Relaxed surfaces of ScLuAs2 (R-3m)

Miller indices refer to the conventional cell with roughly a = 3.9 Å, c = 19.3 Å. A slab's termination, or an adsorbate's site, needn't be the most stable one. Unless it was free, the lattice is the bulk crystal's, which may come from another functional.

A (10-14) slab (8 As, 4 Lu and 4 Sc atoms), relaxed in RPBE:
16
Lattice="3.9934 0 0 0 7.9827 0 0 0 23.7808" pbc="T T F"
As 0 4.041 7.521
As 0 7.921 7.584
Lu 1.997 1.986 7.761
Sc 1.997 5.987 7.812
Sc 0 0.001 10.441
Lu 0 3.989 10.436
As 1.997 1.942 10.543
As 1.997 6.04 10.49
As 0 0.055 13.237
Sc 1.997 1.997 13.34
As 0 3.941 13.291
Lu 1.997 5.992 13.345
Lu 0 0.012 16.019
Sc 0 3.994 15.969
As 1.997 2.059 16.197
As 1.997 5.939 16.26

A (10-14) slab with O added as an adsorbate (16 As, 8 Lu, 1 O and 8 Sc atoms), relaxed in RPBE with the first 16 atoms held:
33
Lattice="-7.9868 0 0 -3.9934 -7.9827 0 0 0 23.7808" pbc="T T F"
As -7.987 -3.941 6.271
As -3.993 -3.941 6.271
As -7.987 -0.062 6.334
As -3.993 -0.062 6.334
Lu -9.984 -5.997 6.511
Lu -5.99 -5.997 6.511
Sc -5.99 -1.996 6.562
Sc -1.997 -1.996 6.562
Lu -7.987 -3.994 9.186
Lu -3.993 -3.994 9.186
As -5.99 -1.943 9.24
As -1.997 -1.943 9.24
Sc -3.993 0.001 9.191
Sc 0 0.001 9.191
As -9.984 -6.04 9.293
As -5.99 -6.04 9.293
As -7.972 -7.954 11.972
As -3.993 -7.908 12.028
As -7.974 -4.016 12.016
Sc -9.945 -5.986 12.083
Sc -5.989 -5.985 12.058
As -3.992 -4.062 12.082
Lu -5.983 -1.997 12.102
Lu -1.986 -1.989 12.097
Sc -8.035 -3.838 14.7
Lu -3.966 -7.844 14.85
As -9.72 -5.941 14.823
Sc -3.924 -4.109 14.813
Lu -4.034 -0.175 14.759
As -6.334 -5.928 14.98
As -5.99 -2.088 15.052
As -1.965 -2.015 15.056
O -4.525 -5.871 15.697

A (10-14) slab with O added as an adsorbate (16 As, 8 Lu, 1 O and 8 Sc atoms), relaxed in RPBE with the first 16 atoms held:
33
Lattice="-7.9868 0 0 -3.9934 -7.9827 0 0 0 23.7808" pbc="T T F"
As -7.987 -3.941 6.271
As -3.993 -3.941 6.271
As -7.987 -0.062 6.334
As -3.993 -0.062 6.334
Lu -9.984 -5.997 6.511
Lu -5.99 -5.997 6.511
Sc -5.99 -1.996 6.562
Sc -1.997 -1.996 6.562
Lu -7.987 -3.994 9.186
Lu -3.993 -3.994 9.186
As -5.99 -1.943 9.24
As -1.997 -1.943 9.24
Sc -3.993 0.001 9.191
Sc 0 0.001 9.191
As -9.984 -6.04 9.293
As -5.99 -6.04 9.293
As -8.009 -7.933 12.031
As -3.971 -7.933 12.031
As -7.991 -4.029 12.016
As -3.988 -4.029 12.016
Sc -9.983 -5.973 12.069
Sc -5.99 -5.974 12.113
Lu -5.99 -2.002 12.078
Lu -1.996 -1.959 12.108
Sc -8.107 -4.012 14.687
Sc -3.873 -4.012 14.687
Lu -11.902 -7.949 14.862
Lu -8.065 -7.949 14.862
As -5.99 -5.862 14.917
As -9.983 -5.811 14.851
As -1.997 -1.967 15.045
As -5.99 -2.403 15.114
O -5.99 -0.589 15.761
